Relaxed structures: amorphous SiO2/HfO2 with an oxide layer of 75% Ca and 25% Ta

Each slab has the added oxide between SiO2 below and HfO2 above. Learned potentials melted, quenched and relaxed it. DFT then relaxed only its middle, for up to 12 steps.

A slab (Ca6Hf24O107Si24Ta2), relaxed in r2SCAN:
163
Lattice="10.5 0 0 0 10.5 0 0 0 29" pbc="T T F"
O 6.974 1.133 5.402
O 1.548 0.157 5.627
O 4.211 0.313 5.583
O 9.504 0.503 5.593
O 8.792 3.213 5.592
Si 8.408 1.641 5.991
O 10.424 8.464 6.12
O 9.564 5.928 6.24
Si 5.689 0.572 6.253
Si 2.854 0.858 6.299
Si 0.152 10.073 6.286
O 3.076 2.492 6.374
Si 8.686 4.574 6.537
O 7.142 5.053 6.519
O 6.045 9.573 6.747
Si 9.586 7.378 7.018
O 4.683 4.481 7.136
O 8.088 7.968 7.117
O 5.433 1.809 7.29
Si 4.251 2.934 7.435
O 8.391 1.663 7.626
Si 5.97 5.375 7.583
O 5.741 6.997 7.662
Si 6.633 8.383 7.66
O 2.651 0.529 7.909
O 0.215 10.229 7.922
O 0.504 2.255 7.964
O 9.149 4.119 8.031
Si 9.465 2.589 8.428
Si 1.196 0.878 8.543
O 10.138 7.206 8.551
O 3.826 2.789 8.975
O 6.43 4.784 9.019
O 6.766 9.087 9.102
O 9.332 2.053 9.941
O 1.173 0.962 10.133
Si 10.252 7.718 10.067
O 1.313 8.327 10.193
O 2.359 5.778 10.429
O 9.018 8.695 10.466
Si 4.189 2.495 10.551
O 0.929 3.436 10.567
Si 6.257 4.583 10.605
Si 7.429 9.086 10.573
O 5.668 3.115 10.758
O 3.877 7.97 10.825
Si 2.397 7.319 10.91
O 4.062 1.015 11.049
Si 0.081 2.079 11.038
O 5.298 5.759 11.186
O 10.306 6.528 11.187
Si 1.99 4.395 11.252
O 7.267 10.483 11.363
O 3.3 3.522 11.527
O 7.612 4.603 11.527
O 6.602 7.979 11.454
Si 5.146 7.288 11.686
Ca 2.468 10.352 11.768
O 9.633 2.905 12.182
O 0.479 0.959 12.294
Si 8.209 3.468 12.548
O 1.888 7.426 12.514
O 1.376 4.937 12.691
Si 0.534 6.373 12.672
Si 7.241 0.701 12.817
O 7.077 2.307 12.76
O 4.695 7.393 13.203
O 8.662 0.433 13.53
O 6.058 0.136 13.791
Si 10.244 0.777 13.757
O 10.048 6.646 13.828
O 8.366 4.115 14.023
O 3.489 10.051 14.049
O 4.348 2.229 14.347
Ca 7.899 6.279 14.254
O 0.267 9.851 14.349
Si 4.608 0.657 14.519
Hf 3.302 7.95 14.595
O 0.207 2.017 14.67
Ca 2.786 3.835 14.834
Ca 6.309 3.257 15.403
O 5.976 5.555 15.395
O 3.172 6.053 15.36
Hf 9.68 3.522 15.626
O 1.394 7.819 15.556
O 8.476 7.886 15.638
O 0.931 4.577 15.844
O 8.209 2.197 15.926
O 4.694 8.025 15.918
Ta 10.139 8.833 15.866
Ca 6.733 9.337 15.952
O 5.06 0.495 16.096
O 8.643 5.105 16.442
O 8.9 10.207 16.459
Ta 4.84 6.09 16.75
Hf 1.477 6.192 16.885
O 3.958 4.41 17.019
O 0.754 9.624 17.289
O 10.173 2.568 17.583
O 10.145 7.352 17.55
O 6.566 7.718 17.612
Hf 8.362 1.278 17.717
O 2.969 1.681 17.74
O 6.476 2.534 17.667
Hf 8.184 6.441 17.799
O 3.143 6.968 17.863
Hf 4.893 1.169 18.029
O 6.821 0.008 18.224
O 6.138 5.355 18.185
Hf 1.159 0.973 18.278
O 1.024 4.989 18.557
O 4.521 9.914 18.913
O 9.703 0.273 18.96
Ca 3.006 3.786 19.042
O 8.502 5.04 19.233
Hf 10.334 8.856 19.175
Hf 6.693 3.743 19.26
Hf 10.154 3.79 19.278
Hf 3.096 8.485 19.294
Hf 6.402 8.825 19.262
O 1.706 10.061 19.518
O 8.324 2.489 19.619
O 8.372 7.951 19.556
O 4.971 2.539 19.687
O 1.198 2.429 19.754
O 1.318 7.581 19.783
O 4.878 7.594 19.831
O 3.115 3.618 21.392
O 6.626 3.616 21.395
O 10.123 3.617 21.395
O 3.118 8.865 21.387
O 6.627 8.865 21.389
O 10.121 8.866 21.388
O 3.117 1.089 21.587
O 6.623 1.088 21.584
O 10.119 1.089 21.589
O 3.121 6.337 21.587
O 6.619 6.336 21.583
O 10.118 6.337 21.588
Hf 1.368 2.204 21.878
Hf 4.87 2.202 21.871
Hf 8.371 2.206 21.876
Hf 1.369 7.452 21.869
Hf 4.871 7.452 21.872
Hf 8.37 7.454 21.87
Hf 3.118 4.866 22.979
Hf 6.619 4.868 22.978
Hf 10.119 4.867 22.981
Hf 3.118 10.113 22.974
Hf 6.622 10.117 22.974
Hf 10.119 10.114 22.975
O 4.866 3.571 23.343
O 1.372 8.817 23.344
O 4.871 8.82 23.342
O 8.373 8.82 23.345
O 1.368 0.76 23.404
O 4.87 0.761 23.396
O 8.369 0.763 23.403
O 1.371 3.57 23.355
O 8.374 3.571 23.353
O 1.368 6.013 23.402
O 4.871 6.014 23.405
O 8.366 6.015 23.401

A slab (Ca6Hf24O107Si24Ta2), relaxed in r2SCAN:
163
Lattice="10.5 0 0 0 10.5 0 0 0 29" pbc="T T F"
O 3.003 5.303 5.35
O 2.218 7.992 5.384
O 0.328 6.162 5.583
O 0.389 10.054 5.62
O 3.007 0.001 5.913
O 3.948 2.685 5.904
Si 1.937 6.441 5.888
O 8.006 0.011 6.041
O 5.602 4.932 6.13
O 9.13 8.247 6.109
Si 1.809 9.397 6.146
Si 4.059 4.326 6.196
O 8.254 5.712 6.348
Si 9.46 9.825 6.404
Si 9.542 6.713 6.461
Si 3.913 1.186 6.623
O 5.473 0.71 6.779
Si 6.841 5.403 7.128
Si 6.946 0.243 7.285
O 2.064 6.485 7.513
O 3.537 4.511 7.677
O 1.465 8.93 7.708
O 9.767 10.467 7.894
O 6.519 6.773 7.951
O 10.076 6.903 7.988
O 3.166 1.264 8.068
O 7.665 1.368 8.236
O 7.048 4.171 8.183
O 6.835 9.361 8.155
Si 1.074 7.456 8.349
Si 9.141 1.09 8.91
Si 6.793 7.977 9.01
O 10.055 2.446 9.146
Si 4.149 4.49 9.285
Si 3.368 1.523 9.634
O 4.188 2.926 9.766
Si 7.14 4.458 9.753
O 8.476 5.402 9.768
O 8.248 7.869 9.757
O 5.604 5.045 9.867
O 0.535 7.482 9.891
O 3.176 5.54 10.035
Si 9.373 6.738 10.049
O 5.641 8.385 10.136
O 4.013 0.129 10.196
O 1.903 1.867 10.215
O 8.973 0.313 10.32
Si 0.573 2.77 10.388
O 0.751 4.396 10.537
O 7.373 3.23 10.744
O 3.213 8.068 10.896
Si 4.426 9.194 10.914
Si 3.351 6.453 11.397
O 9.81 6.379 11.604
O 0.031 2.369 11.837
Si 8.802 0.094 11.93
Si 0.554 5.344 11.874
Ca 0.835 8.476 12.025
O 1.848 6.303 12.102
Si 7.239 2.777 12.322
O 4.504 6.096 12.371
O 8.042 9.2 12.356
O 7.847 1.277 12.477
O 4.533 9.631 12.478
O 10.274 10.439 12.578
O 5.756 2.734 12.907
O 0.391 4.489 13.223
Si 0.553 2.849 13.306
O 8.045 3.83 13.257
O 2.084 2.524 13.709
O 2.032 9.345 13.723
Ca 5.629 4.816 13.846
O 9.977 8.109 13.823
Si 8.422 8.58 13.863
Si 3.632 9.637 13.878
O 7.247 7.582 14.342
O 10.054 2.235 14.378
O 3.857 0.541 14.658
Ca 5.921 1.323 14.729
Hf 0.12 10.105 14.676
O 4.207 8.426 14.762
O 8.548 9.871 14.9
Ta 8.599 3.393 15.207
Ta 2.744 2.149 15.526
O 4.627 5.941 15.553
O 1.331 0.828 15.72
O 4.532 2.967 15.686
O 7.339 4.781 15.669
Hf 5.824 7.556 15.73
O 7.733 1.938 15.756
Ca 2.328 7.607 15.763
O 0.522 8.958 16.228
O 2.211 3.737 16.298
O 9.541 3.912 16.725
O 5.827 9.264 16.755
Hf 4.233 4.593 17.079
Ca 7.893 10.353 17.285
O 6.468 6.678 17.448
O 2.914 1.209 17.529
O 2.783 6.259 17.491
O 9.9 0.783 17.645
O 9.512 6.35 17.65
O 2.937 9.019 17.605
O 6.046 1.172 17.654
Hf 7.895 5.069 17.716
Hf 1.166 10.252 17.712
Ca 0.868 4.956 17.767
O 5.973 4.056 18.022
Hf 4.548 10.324 18.016
O 3.463 3.908 18.757
O 8.22 3.426 18.935
O 0.778 8.703 18.95
O 8.03 8.674 18.903
O 0.795 3.269 19.126
Hf 2.761 7.429 19.139
Hf 9.719 2.05 19.189
Hf 6.383 2.369 19.178
Hf 9.674 7.528 19.214
Hf 2.582 2.32 19.306
Hf 6.296 7.597 19.267
O 4.809 8.97 19.393
O 1.075 0.8 19.65
O 7.92 1.031 19.682
O 4.471 1.208 19.675
O 7.879 6.15 19.673
O 1.058 6.292 19.678
O 4.497 6.412 19.653
O 2.736 2.147 21.337
O 6.233 2.147 21.334
O 9.734 2.149 21.334
O 2.736 7.394 21.321
O 6.239 7.398 21.32
O 9.742 7.395 21.318
O 2.739 4.865 21.52
O 6.237 4.868 21.513
O 9.738 4.867 21.518
O 2.737 10.119 21.525
O 6.236 10.121 21.529
O 9.739 10.121 21.522
Hf 0.988 0.736 21.816
Hf 4.487 0.737 21.821
Hf 7.988 0.737 21.818
Hf 0.989 5.982 21.801
Hf 4.488 5.984 21.799
Hf 7.988 5.985 21.799
Hf 2.738 3.4 22.919
Hf 6.237 3.403 22.914
Hf 9.736 3.401 22.916
Hf 2.737 8.643 22.909
Hf 6.238 8.645 22.91
Hf 9.739 8.644 22.906
O 0.983 2.102 23.291
O 4.489 2.105 23.294
O 7.985 2.107 23.29
O 0.988 4.545 23.334
O 4.489 4.549 23.335
O 7.984 4.551 23.333
O 0.987 7.346 23.277
O 4.491 7.351 23.272
O 7.99 7.352 23.272
O 0.987 9.789 23.338
O 4.484 9.792 23.343
O 7.99 9.793 23.339

A slab (Ca6Hf24O107Si24Ta2), relaxed in r2SCAN:
163
Lattice="10.5 0 0 0 10.5 0 0 0 29" pbc="T T F"
O 7.656 1.917 5.433
O 2.867 2.865 5.398
O 5.545 3.432 5.364
O 0.218 3.483 5.36
O 0.972 0.906 5.496
O 0.403 8.743 5.553
O 8.999 10.304 5.553
O 10.279 6.094 5.67
O 8.203 4.44 5.769
Si 1.363 2.436 5.887
Si 7.058 3.302 5.981
Si 9.795 4.607 6.12
O 2.228 7.192 6.083
Si 0.024 10.211 6.074
Si 4.264 2.882 6.244
Si 7.805 0.562 6.298
Si 0.621 7.326 6.293
O 6.435 10.212 6.294
O 4.045 9.175 6.543
O 4.459 1.349 6.773
Si 3.308 7.849 7.092
Si 5.028 10.358 7.076
O 4.31 6.599 7.381
O 1.403 2.57 7.508
O 4.238 3.925 7.501
O 6.815 3.069 7.552
O 10.083 4.404 7.732
O 0.079 10.281 7.712
O 8.265 0.832 7.843
O 2.075 5.135 7.913
O 0.199 7.421 7.878
Si 3.682 5.298 8.135
Si 1.043 3.939 8.308
O 2.537 8.238 8.48
O 5.268 10.115 8.655
Si 9.358 0.05 8.764
Si 1.088 7.912 9.141
Si 7.118 2.979 9.15
O 8.545 9.286 9.296
O 8.68 3.253 9.523
O 6.631 1.568 9.729
O 3.842 5.395 9.73
O 0.729 3.506 9.839
O 9.935 1.038 9.89
O 0.671 9.197 10.01
Si 5.774 0.253 10.065
O 6.435 4.134 10.078
O 0.922 6.633 10.174
Si 9.95 2.572 10.316
Ca 8.838 5.502 10.71
O 7.722 7.283 10.81
Si 8.05 8.811 10.789
O 4.5 0.713 10.989
O 6.644 9.739 11.019
O 3.405 3.269 11.289
Si 3.686 4.89 11.264
Si 0.417 9.45 11.644
Si 6.308 4.117 11.765
Si 1.216 6.644 11.802
O 9.278 9.247 11.788
Si 4.266 2.048 11.949
O 9.749 2.791 11.857
O 5.092 5.175 12.015
O 2.516 5.717 12.019
O 5.764 2.644 12.196
O 0.992 0.24 12.294
O 1.31 8.175 12.26
O 7.732 4.411 12.39
O 10.341 6.043 12.456
O 3.725 1.452 13.334
Ca 4.975 9.922 13.453
Ta 9.173 3.154 13.696
Si 9.991 6.347 14.098
Ca 1.643 0.684 14.332
O 8.736 7.355 14.298
O 0.056 2.296 14.435
O 9.477 4.848 14.534
O 5.894 0.749 14.815
O 7.859 2.53 14.802
O 0.797 6.765 14.839
O 5.028 4.044 14.899
O 3.651 9.432 15.161
Hf 4.621 2.192 15.301
O 8.066 9.783 15.489
O 2.693 2.091 15.767
O 4 6.889 15.882
Ta 7.756 7.951 15.866
O 7.001 6.11 16.006
Hf 7.356 0.98 16.31
Hf 5.175 5.346 16.343
Si 4.258 8.471 16.296
O 5.906 8.572 16.447
Ca 8.84 4.214 16.643
Ca 1.752 6.507 16.756
O 5.715 2.173 17.007
O 8.873 2.021 17.175
O 0.619 4.476 17.341
O 3.427 4.577 17.321
O 8.843 7.895 17.304
Hf 2.005 2.957 17.42
O 3.636 8.575 17.807
O 7.157 0.398 18.322
O 5.71 5.236 18.348
O 0.781 1.62 18.383
O 3.479 1.763 18.44
O 0.804 8.317 18.37
O 8.861 5.016 18.626
Hf 8.93 1.646 19.114
Hf 5.548 1.675 19.127
O 2.029 6.189 19.116
Hf 9.464 8.321 19.186
Ca 5.896 8.637 19.24
Hf 3.737 5.009 19.336
Hf 0.329 4.916 19.388
O 7.299 2.867 19.463
O 2.082 3.67 19.511
Hf 2.494 8.246 19.467
O 7.573 7.165 19.6
Hf 7.236 5.194 19.664
Hf 2.097 1.423 19.87
O 9.475 10.257 19.882
O 4.309 6.913 19.992
O 4.888 10.476 19.984
O 9.951 3.176 20.061
O 4.71 3.365 20.057
O 10.125 6.711 20.092
O 2.158 10.053 20.082
O 0.788 1.538 21.618
O 6.037 1.537 21.616
O 0.79 5.039 21.619
O 6.04 5.039 21.618
O 0.789 8.537 21.618
O 6.04 8.537 21.619
O 3.511 1.536 21.812
O 8.761 1.535 21.812
O 3.51 5.034 21.813
O 8.762 5.035 21.814
O 3.512 8.533 21.814
O 8.761 8.535 21.814
Hf 4.625 3.284 22.101
Hf 9.876 3.284 22.102
Hf 4.626 6.784 22.103
Hf 9.875 6.786 22.102
Hf 4.624 10.285 22.101
Hf 9.875 10.285 22.1
Hf 2.039 1.533 23.202
Hf 7.288 1.533 23.202
Hf 2.039 5.033 23.204
Hf 7.29 5.033 23.203
Hf 2.04 8.532 23.203
Hf 7.289 8.533 23.202
O 0.743 3.287 23.576
O 3.185 3.283 23.627
O 5.994 3.287 23.573
O 8.435 3.283 23.626
O 0.743 6.789 23.578
O 3.184 6.781 23.626
O 5.992 6.787 23.577
O 8.434 6.783 23.625
O 0.743 10.287 23.575
O 3.185 10.283 23.624
O 5.993 10.288 23.574
O 8.435 10.283 23.624

A slab (Ca6Hf24O107Si24Ta2), relaxed in r2SCAN:
163
Lattice="10.5 0 0 0 10.5 0 0 0 29" pbc="T T F"
O 1.528 5.65 5.327
O 10.086 7.745 5.426
O 2.357 2.89 5.528
O 7.409 8.107 5.514
O 4.692 8.739 5.467
O 2.846 0.21 5.575
O 0.362 1.265 5.602
O 2.122 8.178 5.946
O 3.949 4.829 5.952
Si 0.961 7.053 6.008
O 8.904 10.155 5.996
Si 1.901 1.433 6.09
Si 2.369 4.428 6.081
Si 8.849 8.543 6.147
O 8.444 2.309 6.227
O 6.804 4.389 6.24
Si 3.306 9.261 6.174
Si 5.981 8.136 6.278
Si 9.491 1.085 6.447
Si 5.364 5.053 6.721
O 5.612 6.641 6.761
Si 8.04 3.655 7.051
O 9.398 4.539 7.303
O 1.598 4.3 7.537
O 0.579 6.617 7.525
O 6.166 9.104 7.586
O 1.927 1.31 7.723
O 8.875 8.168 7.721
O 3.611 9.394 7.773
O 9.86 1.13 8.035
Si 0.256 5.11 8.041
O 5.057 4.369 8.152
O 7.438 3.297 8.528
Si 4.966 9.235 8.664
Si 0.757 1.27 8.839
O 5.14 0.154 9.295
Si 5.983 3.609 9.259
Si 8.637 8.067 9.333
O 0.176 5.391 9.66
O 4.921 8.052 9.74
O 1.272 0.104 9.838
O 0.645 2.591 9.801
O 7.957 6.71 9.768
O 10.204 8.092 9.903
O 5.101 2.473 9.988
O 7.864 9.385 9.998
Si 4.992 0.994 10.624
O 6.44 4.412 10.591
Si 0.383 6.793 10.572
O 1.964 7.115 10.884
Ca 8.609 5.012 11.023
Si 1.918 0.301 11.306
O 3.511 0.708 11.293
Si 5.144 7.763 11.301
Si 0.862 2.861 11.412
O 6.253 0.513 11.532
Si 7.361 9.757 11.518
O 4.936 6.212 11.554
O 2.37 3.45 11.678
Si 5.817 4.947 12.019
O 10.15 6.521 11.984
O 6.423 8.443 12.012
O 1.04 1.385 12.13
O 10.185 3.665 12.08
O 3.928 8.477 12.141
O 1.57 9.442 12.112
Si 2.374 8.02 12.167
O 8.522 9.901 12.563
O 4.768 3.903 12.67
O 7.101 5.272 12.891
Si 3.2 3.764 13.037
Ca 9.944 8.476 13.26
O 1.939 7.521 13.602
O 2.421 5.016 13.666
Ca 0.02 5.044 13.829
O 3.228 2.592 14.224
O 4.646 6.688 14.415
Ca 4.879 9.014 14.459
O 5.505 0.67 14.621
O 9.07 6.783 14.699
Ca 6.847 6.329 14.86
Ta 2.917 6.422 15.07
Ta 4.546 1.87 15.489
Ca 1.194 1.752 15.608
O 0.93 6.37 15.613
O 6.024 3.212 15.708
O 10.238 3.529 15.665
O 3.129 0.605 16.001
Si 10.03 7.071 15.969
O 3.151 8.208 15.994
O 6.437 8.392 16.019
O 3.175 4.926 16.175
O 10.14 8.68 16.186
O 9.509 6.366 17.343
O 4.42 2.599 17.527
Hf 10.171 4.066 17.497
Hf 3.057 9.523 17.474
O 4.979 0.113 17.595
O 1.14 0.184 17.627
O 1.504 2.806 17.601
Hf 6.284 3.768 17.566
O 8.106 4.504 17.773
Hf 6.416 9.172 17.762
O 4.97 5.231 17.878
O 8.309 10.165 17.902
O 1.292 5.24 17.973
Hf 3.029 4.192 18.062
Hf 10.23 9.257 18.129
O 1.613 8.27 18.386
O 4.498 8.277 18.445
O 9.773 2.407 18.751
O 6.643 2.332 18.917
O 6.909 7.553 18.86
Hf 4.726 1.336 19.242
Hf 1.327 1.506 19.2
Hf 8.367 6.183 19.184
Hf 8.266 1.129 19.318
Hf 5.049 6.591 19.326
Hf 1.09 6.615 19.353
O 9.82 7.765 19.448
O 3.027 0.104 19.536
O 3.062 2.681 19.616
O 3.107 5.652 19.683
O 10.133 0.091 19.788
O 6.608 5.236 19.837
O 10.053 5.172 19.794
O 6.475 10.485 19.799
O 1.31 1.21 21.408
O 4.811 1.208 21.41
O 8.313 1.211 21.409
O 1.313 6.458 21.407
O 4.812 6.458 21.405
O 8.312 6.461 21.407
O 1.316 3.932 21.604
O 4.814 3.932 21.605
O 8.314 3.933 21.603
O 1.318 9.183 21.605
O 4.814 9.182 21.605
O 8.314 9.184 21.604
Hf 3.065 5.047 21.892
Hf 6.564 5.047 21.891
Hf 10.065 5.047 21.89
Hf 3.067 10.297 21.895
Hf 6.564 10.297 21.894
Hf 10.066 10.297 21.892
Hf 1.315 2.46 22.993
Hf 4.814 2.462 22.994
Hf 8.315 2.462 22.992
Hf 1.315 7.71 22.992
Hf 4.814 7.709 22.992
Hf 8.313 7.711 22.991
O 3.062 1.169 23.364
O 6.564 1.169 23.364
O 10.065 1.165 23.365
O 3.065 3.61 23.422
O 6.565 3.609 23.419
O 10.065 3.606 23.415
O 3.066 6.418 23.361
O 6.563 6.417 23.362
O 10.063 6.415 23.362
O 3.065 8.859 23.424
O 6.564 8.858 23.42
O 10.065 8.855 23.415

A slab (Ca6Hf24O107Si24Ta2), relaxed in r2SCAN:
163
Lattice="10.5 0 0 0 10.5 0 0 0 29" pbc="T T F"
O 2.196 9.582 5.272
O 3.457 1.497 5.412
O 4.907 9.695 5.431
O 2.229 6.995 5.557
O 3.56 4.339 5.654
O 10.252 8.343 5.788
Si 3.481 10.419 5.843
Si 1.383 8.343 5.991
O 7.583 8.795 6.042
Si 3.714 2.834 6.341
Si 2.72 5.62 6.321
Si 6.082 9.27 6.507
O 9.355 0.16 6.627
O 10.402 2.577 6.552
O 1.267 4.969 6.642
Si 9.071 9.065 6.698
O 5.261 2.635 6.862
O 6.335 0.138 7.323
Si 0.986 3.529 7.316
Si 9.438 1.567 7.408
O 2.467 2.821 7.438
O 5.471 8.047 7.371
O 3.37 10.364 7.483
O 7.912 2.169 7.561
O 3.667 6.087 7.568
O 1.453 8.596 7.597
Si 6.341 1.71 7.678
O 9.073 8.654 8.287
Si 4.519 7.212 8.38
Si 2.511 9.425 8.501
O 0.241 3.894 8.689
O 10.253 1.353 8.802
O 9.43 6.233 9.028
O 3.45 8.221 9.091
O 6.014 1.83 9.23
O 5.199 6.336 9.535
Si 8.9 7.682 9.56
O 1.681 10.225 9.602
Si 9.801 4.786 9.651
O 8.431 4.013 10.005
O 7.331 7.643 9.955
Si 0.636 0.879 10.091
Ca 2.724 5.104 10.486
Si 5.551 1.994 10.743
O 1.578 2.052 10.687
O 4.095 2.721 10.664
Si 6.194 6.839 10.771
O 9.742 8.07 10.879
O 0.203 4.954 11.018
O 10.093 0.454 11.235
Si 7.586 4.138 11.402
O 6.679 5.455 11.408
O 2.658 6.931 11.411
O 5.395 0.581 11.487
O 6.635 2.869 11.567
Si 2.794 2.512 11.691
O 5.264 7.629 11.794
O 3.422 9.43 11.971
Si 3.666 7.837 12.182
O 2.526 3.931 12.276
Si 9.429 7.944 12.498
Si 4.323 0.097 12.613
O 8.705 4.32 12.554
Si 10.193 4.993 12.587
Si 9.66 0.33 12.806
O 3.255 1.377 12.777
O 7.91 7.734 12.808
O 10.244 6.571 13.038
O 8.171 0.578 13.204
O 10.133 9.26 13.233
O 0.121 1.36 13.695
O 0.381 4.224 13.822
O 3.612 7.601 13.793
O 4.923 10.329 14.067
Ca 6.984 7.08 14.689
Ca 6.925 0.74 15.025
Ta 10.372 2.71 15.05
O 6.742 4.884 15.041
Ca 3.465 1.466 15.173
O 2.428 9.929 15.315
Ca 0.162 6.085 15.39
Ta 3.428 8.388 15.491
O 9.202 4.26 15.795
Ca 0.157 9.614 15.756
O 9.074 1.621 15.879
O 1.472 2.433 15.903
O 9.119 7.659 15.899
O 5.412 2.009 15.962
O 1.971 7.317 15.99
O 5.256 7.865 15.978
Si 7.64 4.56 16.277
O 7.479 5.861 17.344
O 7.323 3.432 17.5
O 3.538 0.857 17.641
O 0.19 0.716 17.708
O 7.181 0.814 17.712
O 0.211 6.041 17.7
O 3.558 8.651 17.671
O 3.587 3.337 17.824
O 3.661 6.142 17.832
O 0.243 8.588 17.805
Hf 5.303 2 17.894
O 0.1 3.251 17.918
Hf 8.973 7.348 17.933
O 7.164 8.445 17.905
Hf 8.949 1.9 18.048
Hf 5.341 7.384 18.003
Hf 1.862 2.069 18.126
Hf 1.906 7.207 18.154
Hf 0.139 4.688 19.314
Hf 3.723 4.688 19.276
Hf 7.234 4.651 19.299
O 5.594 5.83 19.332
Hf 0.172 9.918 19.33
Hf 7.146 9.936 19.276
Hf 3.614 9.989 19.267
O 5.364 0.53 19.418
O 8.917 0.54 19.54
O 8.896 5.825 19.471
O 1.899 0.597 19.58
O 5.509 3.306 19.646
O 1.901 5.766 19.58
O 8.809 3.235 19.727
O 1.943 8.533 19.745
O 5.287 8.537 19.691
O 8.972 8.542 19.71
O 1.905 3.286 19.769
O 0.16 4.429 21.414
O 3.66 4.428 21.415
O 7.162 4.43 21.414
O 0.16 9.678 21.396
O 3.657 9.677 21.395
O 7.159 9.677 21.398
O 0.162 1.906 21.605
O 3.665 1.904 21.604
O 7.164 1.906 21.606
O 0.161 7.151 21.597
O 3.662 7.152 21.599
O 7.161 7.151 21.598
Hf 1.913 3.02 21.9
Hf 5.413 3.02 21.901
Hf 8.912 3.022 21.9
Hf 1.911 8.269 21.881
Hf 5.412 8.268 21.88
Hf 8.912 8.267 21.881
Hf 0.162 0.431 22.983
Hf 3.663 0.43 22.983
Hf 7.163 0.431 22.985
Hf 0.161 5.687 22.993
Hf 3.661 5.689 22.994
Hf 7.161 5.688 22.995
O 1.913 9.643 23.349
O 5.41 9.643 23.347
O 8.914 9.641 23.348
O 1.913 1.581 23.42
O 5.415 1.581 23.423
O 8.913 1.58 23.422
O 1.909 4.396 23.369
O 5.411 4.396 23.369
O 8.91 4.396 23.369
O 1.91 6.837 23.414
O 5.411 6.838 23.416
O 8.911 6.837 23.416

A slab (Ca6Hf24O107Si24Ta2), relaxed in r2SCAN:
163
Lattice="10.5 0 0 0 10.5 0 0 0 29" pbc="T T F"
O 2.8 1.732 5.205
O 3.78 4.45 5.298
O 2.109 9.531 5.438
O 5.702 6.305 5.553
O 2.849 6.98 5.63
Si 4.111 5.93 5.949
Si 3.501 2.99 5.987
O 8.087 7.658 6.024
Si 2.239 0.499 6.136
O 0.204 7.961 6.336
Si 1.842 8.138 6.279
O 8.111 5.045 6.426
Si 7.133 6.383 6.426
O 4.866 2.257 6.478
O 9.102 10.183 6.541
O 0.777 1.049 6.563
Si 9.228 8.556 6.793
O 8.94 2.442 6.851
Si 9.775 1.052 7.15
O 2.535 3.349 7.252
O 3.264 0.193 7.417
Si 8.142 3.76 7.451
O 4.159 5.885 7.573
O 6.579 3.515 7.729
O 2.259 8.384 7.848
Si 5.511 2.351 7.952
O 6.653 6.576 7.968
O 4.837 8.443 7.982
Si 3.508 9.333 8.311
Si 5.133 6.892 8.416
O 8.918 8.432 8.384
O 6.283 1.079 8.598
O 9.939 0.973 8.77
Si 2.794 3.078 8.821
O 4.367 2.756 9.021
O 8.663 4.085 8.962
O 1.811 1.937 9.301
Si 0.743 0.806 9.706
O 1.272 9.848 9.749
O 2.52 4.344 9.808
Si 8.421 8.625 9.928
O 3.907 9.618 9.897
O 5.181 6.541 10.018
O 7.277 9.8 10.036
Si 6.73 0.791 10.1
Si 8.147 3.629 10.417
O 7.75 7.185 10.411
O 7.608 2.096 10.546
O 6.965 4.646 10.86
Si 6.532 6.246 10.925
O 5.458 0.875 11.13
O 0.111 1.258 11.184
O 9.349 8.956 11.168
Si 4.134 10.366 11.327
O 9.436 3.723 11.412
Si 2.602 4.373 11.419
O 2.841 0.631 11.803
Ca 0.905 9.373 11.838
O 2.188 5.88 11.907
Si 0.011 2.66 11.957
O 1.498 3.303 12.022
O 4 4.087 12.131
O 6.34 6.574 12.485
O 4.684 9.44 12.62
Ca 5.557 2.602 12.783
O 0.144 7.382 12.801
Ca 8.467 7.708 12.932
Si 1.295 6.391 13.185
Ca 4.385 6.028 13.369
O 10.238 2.201 13.511
O 7.559 2.398 13.522
Ca 2.256 1.62 13.695
O 2.469 7.346 13.925
O 4.413 1.131 14.139
O 0.965 5.107 14.082
O 1.536 9.961 14.052
Si 4.82 10.079 14.167
Si 8.85 2.322 14.38
Si 2.309 8.772 14.763
O 6.284 9.871 14.851
O 4.353 4.477 15.059
O 8.799 8.897 15.054
O 3.845 9.132 15.105
O 9.547 6.46 15.177
O 9.066 3.642 15.376
O 8.798 1.234 15.629
O 1.655 3.166 15.799
Hf 0.131 4.882 15.889
O 1.377 8.329 16.067
Ta 10.015 7.987 16.179
Hf 7.61 10.109 16.268
Ta 3.207 4.113 16.416
O 1.944 5.69 16.549
Hf 8.326 2.819 17.197
O 6.978 1.293 17.353
Ca 1.679 1.494 17.494
O 6.99 4.157 17.486
O 10.127 6.465 17.532
O 9.423 9.302 17.485
O 3.654 2.665 17.557
O 10.106 3.782 17.824
O 2.923 10.295 17.765
O 6.772 9.397 18.026
O 3.533 5.014 18.204
Hf 2.279 6.611 18.377
O 10.174 1.194 18.655
O 3.756 7.722 18.908
O 6.702 6.504 19.006
O 0.936 8.073 19.129
Hf 6.668 1.003 19.286
O 8.094 2.647 19.349
Hf 6.759 4.491 19.426
Hf 3.213 9.548 19.43
Hf 10.132 9.767 19.42
Hf 3.663 3.488 19.524
Hf 9.989 6.517 19.518
O 5.446 2.56 19.58
O 1.729 2.783 19.565
Hf 10.267 2.959 19.647
Hf 6.798 8.275 19.626
O 8.786 8.046 19.823
O 1.3 5.56 19.9
O 5.119 10.237 20.026
O 8.284 0.001 20.113
O 8.708 5.064 20.088
O 1.459 10.405 20.141
O 4.943 4.986 20.194
O 3.239 3.849 21.709
O 6.738 3.848 21.711
O 10.238 3.85 21.713
O 3.239 9.098 21.71
O 6.738 9.098 21.71
O 10.237 9.1 21.709
O 3.239 1.125 21.905
O 6.739 1.126 21.907
O 10.238 1.126 21.907
O 3.239 6.376 21.907
O 6.74 6.375 21.907
O 10.24 6.377 21.903
Hf 1.488 0.013 22.192
Hf 4.989 0.013 22.194
Hf 8.487 0.014 22.194
Hf 1.488 5.263 22.195
Hf 4.989 5.263 22.195
Hf 8.489 5.263 22.194
Hf 3.239 2.599 23.293
Hf 6.739 2.6 23.295
Hf 10.239 2.599 23.295
Hf 3.239 7.849 23.294
Hf 6.74 7.848 23.294
Hf 10.239 7.848 23.293
O 1.488 1.452 23.717
O 4.988 1.453 23.719
O 8.489 1.454 23.719
O 1.492 3.893 23.667
O 4.985 3.894 23.668
O 8.485 3.895 23.669
O 1.488 6.703 23.719
O 4.989 6.703 23.719
O 8.491 6.702 23.719
O 1.487 9.143 23.665
O 4.988 9.143 23.667
O 8.487 9.143 23.667
